Relaxed point defects in BiInO4 (P2/c)

Each is one defect in a periodic cell, named by the atoms that it adds and removes. Nearby atoms may have rearranged, and its site needn't be the most stable one. Unless it was free, the lattice is the bulk crystal's, which may come from another functional.

One O vacancy (Bi12In12O47, charge +2), loosely relaxed in r2SCAN:
71
Lattice="5.048 -5.8763 -5.4437 5.048 5.8763 -5.4437 4.7427 0 10.7378" pbc="T T T"
O 8.888 0.552 -7.866
Bi 10.08 -1.019 -6.891
In 7.557 1.896 -6.811
O 11.151 0.645 -5.97
O 6.403 3.526 -5.901
O 6.222 0.545 -5.788
O 6.34 -2.375 -5.742
O 8.89 -0.463 -5.222
O 8.701 2.391 -5.079
Bi 4.845 -5.003 -4.234
In 7.607 -1.685 -4.162
Bi 10.005 1.076 -4.186
Bi 5.002 1.031 -4.081
In 7.514 3.962 -4.128
O 11.07 -0.56 -3.225
O 6.3 2.38 -3.182
O 6.202 5.445 -3.183
O 6.116 -0.603 -3.133
O 8.765 0.538 -2.5
O 3.815 -2.439 -2.368
O 8.541 -2.344 -2.374
O 3.849 0.572 -2.327
O 3.658 3.562 -2.266
O 8.59 3.55 -2.336
Bi 9.914 -1.017 -1.468
Bi 4.973 -1.033 -1.374
In 7.454 1.891 -1.429
In 7.632 -3.959 -1.257
In 2.513 1.925 -1.307
O 11.198 -2.354 -0.577
O 6.328 -2.361 -0.535
O 11.03 0.582 -0.501
O 6.238 3.511 -0.486
O 1.107 0.536 -0.4
O 6.079 0.578 -0.417
O 13.633 -0.682 0.175
O 8.732 -0.532 0.246
O 3.788 -0.55 0.336
O 8.573 2.357 0.327
O 8.657 -3.458 0.459
O 3.451 2.313 0.559
In 12.277 -1.975 1.237
In 7.408 -1.842 1.291
Bi 4.908 1.048 1.319
Bi 9.868 1.039 1.254
In 7.394 3.958 1.262
O 6.225 -3.481 2.17
O 11.163 -3.536 2.239
O 10.985 -0.584 2.225
O 11.204 2.337 2.153
O 6.188 2.378 2.214
O 6.023 -0.546 2.284
O 8.693 -5.349 2.997
O 3.729 0.581 3.049
O 8.699 0.552 2.978
O 8.526 3.457 2.994
O 8.505 -2.337 3.07
In 7.309 -3.964 3.918
Bi 9.807 4.758 3.894
Bi 4.869 -1.036 4.021
Bi 9.825 -1.042 3.972
In 7.332 1.881 3.962
O 6.163 -2.366 4.919
O 5.972 0.573 4.983
O 8.48 -3.513 5.68
O 8.626 -0.554 5.678
O 3.666 -0.521 5.727
O 8.447 2.343 5.737
In 7.314 -1.916 6.674
Bi 4.851 1.014 6.747
O 5.963 -0.597 7.669

One O vacancy (Bi12In12O47, charge +1, atomic moments summing to 0.9 μB), loosely relaxed in r2SCAN:
71
Lattice="5.048 -5.8763 -5.4437 5.048 5.8763 -5.4437 4.7427 0 10.7378" pbc="T T T"
O 8.877 0.509 -7.837
Bi 10.081 -1.022 -6.908
In 7.566 1.865 -6.823
O 11.148 0.643 -5.956
O 6.417 3.508 -5.923
O 6.224 0.521 -5.785
O 6.315 -2.395 -5.742
O 8.908 -0.503 -5.194
O 8.696 2.372 -5.077
Bi 4.983 -4.812 -4.169
In 7.597 -1.71 -4.167
Bi 9.996 1.058 -4.18
Bi 5.002 1.022 -4.087
In 7.499 3.944 -4.135
O 11.07 -0.562 -3.209
O 6.307 2.346 -3.18
O 6.102 -0.634 -3.144
O 6.22 5.35 -3.15
O 8.759 0.533 -2.485
O 3.817 -2.454 -2.383
O 8.544 -2.355 -2.374
O 3.846 0.554 -2.342
O 3.656 3.53 -2.253
O 8.598 3.533 -2.343
Bi 9.908 -1.023 -1.459
Bi 4.959 -1.046 -1.381
In 7.456 1.902 -1.418
In 7.619 -3.973 -1.262
In 2.503 1.916 -1.337
O 11.231 -2.319 -0.563
O 6.327 -2.363 -0.549
O 11.006 0.584 -0.504
O 6.227 3.504 -0.465
O 1.154 0.523 -0.448
O 6.071 0.578 -0.435
O 13.717 -0.575 0.246
O 3.809 -0.576 0.346
O 8.717 -0.534 0.252
O 8.663 -3.453 0.438
O 8.559 2.35 0.351
O 3.42 2.282 0.562
In 12.345 -1.906 1.239
In 7.395 -1.857 1.282
Bi 9.864 1.031 1.261
Bi 4.912 1.05 1.305
In 7.402 3.97 1.274
O 6.224 -3.495 2.166
O 11.187 -3.521 2.19
O 10.967 -0.593 2.227
O 11.197 2.32 2.153
O 6.188 2.378 2.221
O 6.018 -0.547 2.269
O 8.688 -5.327 2.985
O 8.503 -2.332 3.045
O 3.727 0.587 3.034
O 8.699 0.565 2.993
O 8.525 3.5 3.024
In 7.303 -3.964 3.926
Bi 9.813 4.806 3.945
Bi 9.807 -1.051 3.976
Bi 4.85 -1.024 4.007
In 7.341 1.906 3.975
O 6.131 -2.347 4.897
O 5.957 0.595 4.959
O 8.403 -3.479 5.649
O 3.652 -0.505 5.715
O 8.604 -0.54 5.675
O 8.475 2.369 5.737
In 7.289 -1.927 6.664
Bi 4.857 1.019 6.744
O 5.935 -0.613 7.648

One Bi vacancy (Bi11In12O48, charge -5), loosely relaxed in r2SCAN:
71
Lattice="5.048 -5.8763 -5.4437 5.048 5.8763 -5.4437 4.7427 0 10.7378" pbc="T T T"
O 8.626 0.297 -7.746
Bi 10.031 -0.979 -6.954
In 7.547 1.798 -6.816
O 6.579 -2.263 -6.01
O 11.128 0.599 -5.858
O 6.267 3.375 -5.856
O 6.076 0.538 -5.841
O 8.961 -0.657 -5.027
O 8.59 2.27 -5.006
In 7.429 4.158 -4.235
In 7.505 -1.923 -4.127
Bi 9.977 1.032 -4.134
Bi 5.023 1.181 -4.097
O 6.281 -0.354 -3.234
O 6.331 2.488 -3.199
O 11.128 -0.581 -3.143
O 6.113 -2.96 -2.902
O 6.373 5.418 -2.936
O 3.97 0.538 -2.355
O 8.845 0.62 -2.364
O 8.648 3.542 -2.437
O 8.595 -2.272 -2.286
O 3.782 3.375 -2.342
O 3.467 -2.263 -2.186
In 7.342 -4.018 -1.572
Bi 5.16 -1.228 -1.628
In 7.454 1.988 -1.465
Bi 9.94 -1.012 -1.413
In 2.499 1.798 -1.382
O 11.19 -2.332 -0.466
O 1.424 0.294 -0.451
O 6.19 0.521 -0.541
O 6.234 3.519 -0.47
O 10.97 0.623 -0.418
O 6.198 -2.447 -0.335
O 13.469 -0.458 0.037
O 8.534 -3.603 0.256
O 3.991 -0.692 0.254
O 8.703 -0.593 0.294
O 8.57 2.313 0.367
O 3.548 2.224 0.469
Bi 5.005 0.949 1.173
In 7.394 -1.999 1.271
In 12.409 -1.72 1.331
In 7.395 3.949 1.271
Bi 9.784 0.947 1.367
O 11.253 -3.609 2.099
O 11.241 2.224 2.071
O 6.087 -0.591 2.246
O 6.221 2.312 2.175
O 6.255 -3.604 2.287
O 10.8 -0.692 2.287
O 8.596 -2.449 2.874
O 8.707 -5.278 2.957
O 3.818 0.623 2.958
O 8.557 3.518 3.011
O 8.598 0.519 3.081
Bi 4.85 -1.012 3.953
In 7.336 1.989 4.008
In 7.448 -4.016 4.115
Bi 9.806 4.897 4.052
Bi 9.628 -1.227 4.169
O 6.196 -2.269 4.826
O 5.942 0.623 4.906
O 8.676 -2.959 5.444
O 3.663 -0.58 5.684
O 8.463 2.491 5.738
O 8.507 -0.352 5.775
In 7.285 -1.921 6.669
Bi 4.811 1.032 6.677
O 5.826 -0.657 7.568

One Bi vacancy (Bi11In12O48, charge -4, atomic moments summing to 0.8 μB), loosely relaxed in r2SCAN:
71
Lattice="5.048 -5.8763 -5.4437 5.048 5.8763 -5.4437 4.7427 0 10.7378" pbc="T T T"
O 8.668 0.362 -7.726
Bi 10.008 -0.951 -6.921
In 7.555 1.82 -6.794
O 6.57 -2.225 -5.99
O 6.312 3.415 -5.863
O 6.106 0.515 -5.813
O 11.116 0.605 -5.808
O 8.917 -0.627 -5.01
O 8.642 2.341 -5.015
In 7.403 4.054 -4.152
In 7.519 -1.943 -4.103
Bi 9.936 1.029 -4.102
Bi 5.012 1.096 -4.109
O 6.291 -3.534 -3.2
O 6.055 -0.653 -3.206
O 6.366 2.325 -3.185
O 11.105 -0.559 -3.123
O 6.352 5.354 -2.927
O 3.894 0.604 -2.351
O 8.76 0.57 -2.368
O 8.654 3.514 -2.406
O 8.645 -2.346 -2.32
O 3.768 3.42 -2.333
O 3.598 -2.319 -2.232
In 7.408 -4.082 -1.494
Bi 4.951 -1.019 -1.422
Bi 9.922 -1.02 -1.403
In 2.456 1.893 -1.386
In 7.469 2.005 -1.396
O 6.267 -2.361 -0.599
O 11.207 -2.316 -0.471
O 1.393 0.384 -0.475
O 6.118 0.59 -0.48
O 10.962 0.64 -0.457
O 6.242 3.555 -0.448
O 13.499 -0.459 0.044
O 8.545 -3.586 0.264
O 8.683 -0.571 0.28
O 3.913 -0.627 0.386
O 3.595 2.278 0.432
O 8.575 2.329 0.405
In 7.35 -2.002 1.188
In 12.418 -1.732 1.305
Bi 4.988 1.041 1.277
In 7.418 3.996 1.291
Bi 9.818 0.955 1.352
O 11.214 -3.556 2.088
O 11.258 2.239 2.09
O 6.222 -3.563 2.246
O 6.085 -0.58 2.211
O 6.249 2.366 2.223
O 10.823 -0.68 2.277
O 8.534 -2.396 2.845
O 8.701 -5.278 2.917
O 3.819 0.58 2.991
O 8.577 3.554 3.029
O 8.645 0.555 3.082
Bi 4.888 -1.036 3.949
In 7.383 2.008 4.027
Bi 9.835 4.935 4.047
In 7.448 -4.001 4.055
Bi 9.629 -1.217 4.123
O 6.206 -2.3 4.84
O 5.947 0.642 4.876
O 8.693 -2.973 5.398
O 3.675 -0.558 5.658
O 8.465 -0.355 5.719
O 8.485 2.47 5.774
In 7.321 -1.957 6.669
Bi 4.839 1.02 6.661
O 5.858 -0.663 7.557

One In vacancy (Bi12In11O48, charge -3), loosely relaxed in r2SCAN:
71
Lattice="5.048 -5.8763 -5.4437 5.048 5.8763 -5.4437 4.7427 0 10.7378" pbc="T T T"
O 8.87 0.569 -7.831
Bi 10.024 -1.002 -6.82
In 7.55 1.898 -6.804
O 6.298 -2.382 -5.857
O 6.104 0.637 -5.884
O 11.193 0.619 -5.916
O 6.386 3.546 -5.903
O 8.863 -0.521 -5.163
O 8.659 2.355 -5.038
Bi 9.952 0.978 -4.176
Bi 5.032 -4.809 -4.095
Bi 5.038 0.98 -4.066
In 7.495 3.966 -4.121
O 6.259 -3.504 -3.221
O 11.129 -0.577 -3.177
O 6.327 2.359 -3.2
O 6.131 -0.516 -3.078
O 6.118 5.278 -3.143
O 8.691 -2.381 -2.384
O 8.886 0.637 -2.356
O 3.634 -2.334 -2.29
O 3.795 0.618 -2.327
O 8.604 3.547 -2.339
O 3.691 3.551 -2.305
In 7.429 -3.857 -1.527
Bi 9.898 -1.079 -1.475
Bi 4.968 -1 -1.424
In 7.439 1.898 -1.438
In 2.513 2.019 -1.272
O 6.251 -2.325 -0.494
O 11.276 -2.343 -0.539
O 11.041 0.53 -0.486
O 6.309 3.543 -0.507
O 1.155 0.572 -0.395
O 6.121 0.569 -0.409
O 13.713 -0.567 0.235
O 8.559 -3.534 0.327
O 3.826 -0.6 0.344
O 8.752 -0.602 0.302
O 8.577 2.322 0.349
O 3.688 2.372 0.419
In 12.367 -1.919 1.229
Bi 9.867 0.984 1.249
In 7.365 -1.92 1.267
Bi 4.911 1.066 1.298
In 7.399 3.937 1.28
O 11.157 2.322 2.147
O 6.194 -3.553 2.169
O 11.174 -3.534 2.17
O 10.984 -0.601 2.197
O 6.291 2.307 2.221
O 6.021 -0.567 2.261
O 8.701 -5.29 2.988
O 8.456 -2.343 3.034
O 8.692 0.53 2.984
O 3.739 0.573 3.04
O 8.546 3.533 3.052
In 7.294 -3.972 3.945
Bi 9.834 4.868 3.948
Bi 9.834 -1.08 3.972
Bi 4.85 -1.007 3.991
In 7.39 1.903 3.996
O 6.139 -2.342 4.888
O 5.982 0.586 4.953
O 8.394 -3.568 5.719
O 8.605 -0.577 5.674
O 3.721 -0.589 5.76
O 8.49 2.324 5.771
In 7.287 -1.938 6.659
Bi 4.819 1.05 6.693
O 5.916 -0.59 7.624

One In vacancy (Bi12In11O48, charge -2, atomic moments summing to 0.8 μB), loosely relaxed in r2SCAN:
71
Lattice="5.048 -5.8763 -5.4437 5.048 5.8763 -5.4437 4.7427 0 10.7378" pbc="T T T"
O 8.885 0.588 -7.852
Bi 10.033 -0.983 -6.824
In 7.549 1.893 -6.803
O 6.282 -2.387 -5.861
O 6.111 0.629 -5.866
O 11.202 0.635 -5.94
O 6.392 3.549 -5.908
O 8.864 -0.506 -5.183
O 8.668 2.369 -5.05
Bi 9.956 0.984 -4.193
Bi 5.005 -4.845 -4.129
In 7.495 3.956 -4.121
Bi 5.034 0.986 -4.048
O 6.294 -3.511 -3.252
O 11.129 -0.571 -3.185
O 6.321 2.37 -3.191
O 6.126 5.295 -3.152
O 6.127 -0.502 -3.057
O 8.706 -2.389 -2.384
O 8.877 0.627 -2.375
O 3.673 -2.356 -2.303
O 3.786 0.637 -2.299
O 8.598 3.548 -2.334
O 3.67 3.564 -2.278
In 7.469 -3.857 -1.503
Bi 9.911 -1.072 -1.477
Bi 4.957 -0.983 -1.417
In 7.442 1.894 -1.439
In 2.468 2.023 -1.296
O 6.275 -2.309 -0.522
O 11.271 -2.344 -0.538
O 11.048 0.534 -0.485
O 6.27 3.52 -0.495
O 1.15 0.565 -0.393
O 6.104 0.59 -0.388
O 13.703 -0.59 0.218
O 8.574 -3.529 0.335
O 8.752 -0.591 0.289
O 8.57 2.326 0.347
O 3.818 -0.582 0.356
O 3.649 2.363 0.454
In 12.352 -1.923 1.235
Bi 9.867 0.994 1.249
In 7.382 -1.924 1.261
Bi 4.94 1.027 1.334
In 7.389 3.935 1.275
O 6.197 -3.55 2.16
O 11.157 -3.527 2.158
O 10.983 -0.59 2.206
O 6.27 2.315 2.233
O 11.162 2.327 2.15
O 6.033 -0.592 2.28
O 8.705 -5.3 2.987
O 8.462 -2.344 3.034
O 8.684 0.534 2.981
O 3.744 0.564 3.04
O 8.54 3.517 3.039
In 7.299 -3.97 3.934
Bi 9.83 4.847 3.929
Bi 9.824 -1.073 3.973
Bi 4.855 -1.03 4.012
In 7.388 1.905 4.006
O 6.145 -2.36 4.9
O 5.98 0.576 4.952
O 8.414 -3.562 5.709
O 8.605 -0.57 5.681
O 3.71 -0.589 5.756
O 8.487 2.327 5.78
In 7.296 -1.941 6.664
Bi 4.818 1.045 6.691
O 5.928 -0.588 7.627

One interstitial O atom (Bi12In12O49, charge -2), loosely relaxed in r2SCAN:
73
Lattice="5.048 -5.8763 -5.4437 5.048 5.8763 -5.4437 4.7427 0 10.7378" pbc="T T T"
O 8.882 0.547 -7.821
In 7.494 1.886 -6.871
Bi 10.04 -1.028 -6.833
O 6.417 -2.374 -5.873
O 11.119 0.608 -5.917
O 6.367 3.523 -5.919
O 6.199 0.563 -5.825
O 8.88 -0.578 -5.094
O 8.642 2.347 -5.104
Bi 9.97 1.083 -4.165
In 7.5 3.986 -4.17
Bi 5.024 -4.835 -4.096
In 7.531 -1.937 -4.118
Bi 5.022 1.022 -4.097
O 6.306 -3.516 -3.165
O 6.129 -0.602 -3.176
O 11.158 -0.52 -3.246
O 6.323 2.351 -3.22
O 6.137 5.296 -3.145
O 3.837 0.556 -2.379
O 8.842 0.578 -2.426
O 8.557 3.522 -2.4
O 3.635 -2.382 -2.328
O 8.526 -2.253 -2.294
O 3.691 3.517 -2.274
Bi 10.038 -1.077 -1.54
In 7.466 1.915 -1.455
In 7.473 -3.933 -1.405
Bi 4.954 -1.074 -1.426
In 2.557 1.884 -1.318
O 6.048 0.583 -0.572
O 11.28 -2.35 -0.493
O 11.049 0.588 -0.523
O 6.282 3.508 -0.488
O 6.249 -2.36 -0.446
O 1.166 0.549 -0.37
O 8.801 2.59 0.135
O 8.96 -0.755 0.215
O 13.704 -0.581 0.247
O 3.826 -0.544 0.324
O 8.553 -3.507 0.375
O 3.679 2.3 0.454
O 7.333 0.717 1.214
Bi 9.74 1.016 1.178
In 12.344 -1.893 1.276
In 7.39 -1.772 1.272
In 7.391 3.884 1.277
Bi 5.071 1.011 1.372
O 11.121 2.305 2.096
O 6.245 -3.513 2.167
O 11.202 -3.531 2.206
O 10.975 -0.542 2.222
O 5.827 -0.774 2.347
O 5.982 2.603 2.428
O 8.719 -5.27 3.02
O 8.541 -2.36 2.988
O 8.515 3.502 3.032
O 3.745 0.59 3.069
O 8.708 0.572 3.06
Bi 9.801 4.846 3.935
In 7.32 -3.932 3.95
Bi 9.833 -1.068 3.96
In 7.322 1.914 3.997
Bi 4.749 -1.079 4.091
O 6.257 -2.264 4.847
O 5.947 0.578 4.974
O 8.486 -3.516 5.711
O 8.654 -0.594 5.703
O 3.632 -0.524 5.797
O 8.467 2.352 5.756
In 7.261 -1.932 6.66
Bi 4.821 1.084 6.714
O 5.912 -0.578 7.639

One interstitial O atom (Bi12In12O49, charge -1, atomic moments summing to 0.9 μB), loosely relaxed in r2SCAN:
73
Lattice="5.048 -5.8763 -5.4437 5.048 5.8763 -5.4437 4.7427 0 10.7378" pbc="T T T"
O 8.921 0.554 -7.789
Bi 10.053 -1.016 -6.811
In 7.549 1.888 -6.797
O 6.436 -2.351 -5.905
O 11.127 0.607 -5.863
O 6.434 3.563 -5.89
O 6.201 0.569 -5.814
O 8.868 -0.575 -5.078
O 8.712 2.356 -5.059
Bi 5.045 -4.84 -4.08
In 7.517 -1.935 -4.102
Bi 5.019 1.015 -4.084
Bi 9.972 1.043 -4.104
In 7.529 3.958 -4.091
O 6.427 2.282 -3.259
O 6.079 -0.651 -3.197
O 11.12 -0.55 -3.172
O 6.32 -3.527 -3.149
O 6.164 5.297 -3.113
O 3.572 0.386 -2.615
O 8.809 0.559 -2.358
O 3.684 -2.403 -2.305
O 8.619 -2.313 -2.308
O 3.767 3.476 -2.289
O 8.596 3.508 -2.296
In 7.479 -3.961 -1.401
Bi 4.937 -1.047 -1.432
Bi 9.983 -1.045 -1.432
In 7.4 1.869 -1.357
In 2.602 1.872 -1.349
O 5.333 1.007 -1.122
O 6.301 -2.297 -0.529
O 11.277 -2.349 -0.51
O 11.089 0.603 -0.501
O 1.184 0.563 -0.366
O 6.294 3.542 -0.442
O 13.725 -0.574 0.275
O 6.791 0.413 0.294
O 8.679 2.431 0.326
O 8.536 -3.498 0.388
O 8.998 -0.698 0.404
O 3.926 -0.642 0.413
O 3.586 2.286 0.503
Bi 9.924 1.055 1.242
In 12.37 -1.921 1.269
In 7.352 -1.793 1.265
Bi 5.02 1.015 1.331
In 7.429 3.946 1.324
O 6.222 -3.489 2.197
O 11.182 -3.505 2.217
O 11.216 2.357 2.163
O 11.096 -0.517 2.266
O 6.184 2.432 2.314
O 6.065 -0.575 2.477
O 8.703 -5.271 3.042
O 8.539 -2.328 3.004
O 3.764 0.574 3.047
O 8.742 0.59 2.965
O 8.528 3.526 3.092
Bi 9.861 -1.039 3.926
In 7.353 -3.888 3.977
In 7.359 1.867 4.006
Bi 9.828 4.851 3.972
Bi 4.824 -1.036 4.083
O 6.189 -2.323 4.954
O 5.96 0.601 5.035
O 8.634 -0.552 5.592
O 8.508 2.371 5.739
O 8.507 -3.503 5.75
O 3.638 -0.51 5.768
In 7.327 -1.854 6.692
Bi 4.803 1.086 6.747
O 5.84 -0.618 7.625

One interstitial Bi atom (Bi13In12O48, charge +5), loosely relaxed in r2SCAN:
73
Lattice="5.048 -5.8763 -5.4437 5.048 5.8763 -5.4437 4.7427 0 10.7378" pbc="T T T"
O 8.625 -2.223 -7.786
O 9.03 0.68 -7.762
Bi 9.966 -1.028 -6.8
In 7.676 1.945 -6.711
O 6.217 -2.331 -5.927
O 6.133 0.666 -5.904
O 6.445 3.605 -5.903
O 11.133 0.502 -5.707
O 8.685 -0.405 -5.166
O 8.807 2.49 -5.004
In 7.323 -1.739 -4.214
Bi 5.063 -4.934 -4.137
Bi 4.998 1.08 -4.122
In 7.521 4.055 -4.131
Bi 9.861 0.997 -4.042
O 6.726 -3.794 -3.465
O 6.312 2.428 -3.308
O 10.882 -0.7 -3.178
O 6.076 -0.506 -3.104
O 6.143 5.293 -3.081
O 8.631 -2.533 -2.555
O 8.735 3.486 -2.414
O 3.835 -2.325 -2.271
O 8.658 0.486 -2.323
O 3.873 0.679 -2.337
In 7.381 2.066 -1.588
In 2.377 1.99 -1.518
In 7.208 -4.029 -1.399
Bi 9.763 -1.136 -1.44
Bi 4.932 -0.901 -1.312
O 6.388 -2.206 -0.586
O 11.044 0.456 -0.575
O 11.117 -2.371 -0.543
O 1.113 0.616 -0.48
O 6.356 3.61 -0.495
O 6.085 0.746 -0.443
O 13.685 -0.532 0.097
O 3.675 2.737 0.072
O 8.621 -3.666 0.171
O 8.695 -0.762 0.449
O 3.741 -0.316 0.421
O 8.487 2.127 0.392
Bi 10.351 1.396 1.11
In 12.319 -1.793 1.16
Bi 7.271 0.58 1.234
In 7.416 -2.435 1.295
In 7.374 4.217 1.253
Bi 4.106 1.486 1.559
O 11.036 -3.384 2.058
O 6.058 -0.867 2.094
O 6.116 2.085 2.133
O 11.053 -0.349 2.163
O 6.206 -3.719 2.373
O 11.182 2.659 2.405
O 8.715 -5.368 2.809
O 8.677 0.742 2.804
O 8.452 3.565 2.955
O 8.375 -2.243 3.168
O 3.69 0.451 3.25
Bi 9.822 -0.938 3.847
Bi 9.877 4.827 3.841
In 7.527 -4.097 4.019
Bi 5.019 -1.18 3.998
In 7.382 2.051 4.053
O 6.121 0.475 4.828
O 6.098 -2.61 5.124
O 8.641 -0.474 5.585
O 3.888 -0.7 5.715
O 8.455 2.441 5.774
O 8.352 -3.644 5.903
Bi 4.933 0.982 6.568
In 7.475 -1.812 6.707
O 6.096 -0.463 7.64

One interstitial Bi atom (Bi13In12O48, charge +3), loosely relaxed in r2SCAN:
73
Lattice="5.048 -5.8763 -5.4437 5.048 5.8763 -5.4437 4.7427 0 10.7378" pbc="T T T"
O 8.629 -2.227 -7.807
O 9 0.671 -7.77
Bi 9.941 -1.025 -6.792
In 7.67 1.962 -6.71
O 6.214 -2.327 -5.918
O 6.115 0.684 -5.915
O 6.468 3.629 -5.881
O 11.096 0.529 -5.735
O 8.664 -0.397 -5.158
O 8.82 2.513 -5.025
In 7.326 -1.759 -4.204
Bi 5.058 -4.936 -4.137
Bi 5 1.064 -4.119
In 7.526 4.056 -4.109
Bi 9.849 1.011 -4.045
O 6.692 -3.786 -3.463
O 6.333 2.4 -3.33
O 10.877 -0.706 -3.22
O 6.079 -0.517 -3.101
O 6.124 5.285 -3.079
O 8.645 -2.557 -2.569
O 8.726 3.455 -2.421
O 3.857 -2.337 -2.288
O 8.667 0.506 -2.325
O 3.883 0.688 -2.325
In 7.368 2.061 -1.587
In 2.381 2.004 -1.515
In 7.229 -4.037 -1.412
Bi 9.785 -1.146 -1.449
Bi 4.93 -0.914 -1.306
O 6.397 -2.215 -0.595
O 11.061 0.436 -0.608
O 11.126 -2.405 -0.532
O 1.107 0.633 -0.489
O 6.356 3.631 -0.518
O 6.072 0.75 -0.434
O 13.702 -0.551 0.106
O 3.665 2.76 0.058
O 8.606 -3.667 0.18
O 8.684 -0.757 0.437
O 3.744 -0.331 0.422
O 8.465 2.161 0.384
Bi 10.372 1.416 1.098
In 12.314 -1.797 1.155
Bi 7.294 0.593 1.237
In 7.41 -2.413 1.289
In 7.375 4.175 1.258
Bi 4.149 1.489 1.542
O 11.028 -3.371 2.078
O 6.076 -0.842 2.106
O 6.154 2.122 2.142
O 11.036 -0.375 2.15
O 6.214 -3.715 2.357
O 11.186 2.692 2.435
O 8.727 -5.365 2.824
O 8.677 0.738 2.834
O 8.451 3.574 2.984
O 8.381 -2.266 3.162
O 3.686 0.439 3.244
Bi 9.823 -0.945 3.838
Bi 9.895 4.826 3.842
In 7.515 -4.1 4.013
Bi 5 -1.184 4.005
In 7.394 2.04 4.071
O 6.105 0.499 4.842
O 6.087 -2.627 5.134
O 8.646 -0.498 5.594
O 3.878 -0.696 5.743
O 8.458 2.429 5.796
O 8.336 -3.661 5.906
Bi 4.932 0.996 6.578
In 7.466 -1.829 6.711
O 6.102 -0.46 7.636

One interstitial Bi atom (Bi13In12O48, charge +4, atomic moments summing to 0.9 μB), loosely relaxed in r2SCAN:
73
Lattice="5.048 -5.8763 -5.4437 5.048 5.8763 -5.4437 4.7427 0 10.7378" pbc="T T T"
O 9.002 0.669 -7.77
Bi 9.949 -1.024 -6.793
In 7.674 1.956 -6.707
O 6.217 -2.326 -5.925
O 6.119 0.681 -5.913
O 6.465 3.626 -5.894
O 11.103 0.524 -5.729
O 8.668 -0.4 -5.159
O 8.819 2.507 -5.015
In 7.321 -1.754 -4.205
Bi 5.056 -4.934 -4.134
Bi 5.001 1.069 -4.119
In 7.523 4.059 -4.116
Bi 9.852 1.004 -4.043
O 6.696 -3.784 -3.463
O 6.332 2.408 -3.325
O 10.878 -0.706 -3.206
O 6.081 -0.509 -3.098
O 6.131 5.291 -3.076
O 8.643 -2.55 -2.565
O 8.728 3.47 -2.416
O 3.583 3.645 -2.352
O 3.852 -2.334 -2.282
O 8.665 0.497 -2.319
O 3.88 0.684 -2.328
In 7.37 2.063 -1.584
In 2.377 1.995 -1.516
In 7.22 -4.035 -1.412
Bi 9.777 -1.142 -1.448
Bi 4.931 -0.909 -1.307
O 6.398 -2.206 -0.596
O 11.06 0.44 -0.6
O 11.12 -2.391 -0.536
O 1.101 0.632 -0.485
O 6.353 3.623 -0.507
O 6.073 0.751 -0.426
O 13.697 -0.548 0.108
O 3.666 2.747 0.067
O 8.607 -3.674 0.175
O 8.692 -0.766 0.441
O 3.738 -0.321 0.418
O 8.48 2.142 0.388
Bi 10.378 1.413 1.094
In 12.315 -1.797 1.161
Bi 7.294 0.583 1.238
In 7.409 -2.426 1.288
In 7.376 4.185 1.257
Bi 4.149 1.486 1.544
O 11.03 -3.379 2.069
O 6.065 -0.85 2.097
O 6.149 2.109 2.137
O 11.042 -0.363 2.153
O 6.206 -3.715 2.364
O 11.184 2.681 2.426
O 8.72 -5.367 2.815
O 8.678 0.74 2.827
O 8.45 3.572 2.977
O 8.376 -2.251 3.162
O 3.69 0.444 3.238
Bi 9.824 -0.94 3.84
Bi 9.885 4.829 3.843
In 7.523 -4.094 4.011
Bi 5.008 -1.181 4
In 7.39 2.044 4.067
O 6.111 0.486 4.835
O 6.093 -2.617 5.128
O 8.647 -0.489 5.592
O 3.882 -0.701 5.728
O 8.456 2.432 5.791
O 8.331 -3.66 5.909
Bi 4.931 0.988 6.573
In 7.471 -1.819 6.711
O 6.099 -0.46 7.64

One interstitial In atom (Bi12In13O48, charge +3), loosely relaxed in r2SCAN:
73
Lattice="5.048 -5.8763 -5.4437 5.048 5.8763 -5.4437 4.7427 0 10.7378" pbc="T T T"
O 8.878 0.598 -7.783
Bi 9.978 -1.017 -6.861
In 7.51 1.92 -6.804
O 6.389 -2.39 -5.867
O 6.357 3.559 -5.908
O 6.233 0.537 -5.817
O 11.173 0.509 -5.809
O 8.904 -0.587 -5.069
O 8.637 2.39 -5.047
In 7.496 -1.883 -4.121
Bi 5.065 1.097 -4.104
Bi 9.928 1.097 -4.137
In 7.497 4.017 -4.121
Bi 5.024 -4.792 -4.039
O 6.311 -3.479 -3.167
O 6.092 -0.585 -3.172
O 6.357 2.39 -3.195
O 11.116 -0.411 -3.096
O 6.129 5.34 -3.118
O 8.605 -2.39 -2.375
O 3.82 0.51 -2.432
O 8.759 0.536 -2.425
O 3.707 3.486 -2.33
O 8.635 3.559 -2.334
O 3.712 -2.391 -2.23
Bi 9.9 -1.091 -1.5
In 7.407 -3.988 -1.433
Bi 5.015 -1.017 -1.382
In 2.538 1.889 -1.365
In 7.483 1.92 -1.438
O 11.247 -2.353 -0.578
O 6.233 3.485 -0.569
O 6.239 -2.389 -0.469
O 10.994 0.533 -0.513
O 6.114 0.598 -0.458
O 1.166 0.59 -0.319
O 8.712 -0.733 0.24
O 3.818 -0.538 0.32
O 13.621 -0.477 0.286
O 8.498 -3.603 0.36
O 3.634 2.397 0.37
O 8.566 2.174 0.451
In 12.387 -1.989 1.2
Bi 9.868 0.676 1.248
Bi 4.922 1.084 1.242
In 9.867 3.61 1.248
In 7.031 4.089 1.21
In 7.349 -1.989 1.295
O 11.17 2.175 2.045
O 11.237 -3.602 2.137
O 6.117 -0.477 2.209
O 6.174 2.417 2.217
O 6.137 -3.464 2.305
O 11.024 -0.733 2.255
O 8.535 3.645 2.937
O 8.752 -5.256 3.017
O 8.742 0.534 3.009
O 3.732 0.591 2.966
O 8.488 -2.352 3.074
Bi 4.907 -0.938 3.849
In 7.372 1.918 3.919
In 7.316 -3.959 4.019
Bi 9.836 -1.091 3.996
Bi 9.781 4.94 4.089
O 5.936 0.619 4.921
O 6.153 -2.233 5.002
O 8.623 -0.413 5.594
O 8.549 2.41 5.635
O 8.515 -3.461 5.721
O 3.721 -0.687 5.753
In 7.655 -1.79 6.728
Bi 4.821 1.072 6.691
O 5.92 -0.687 7.629
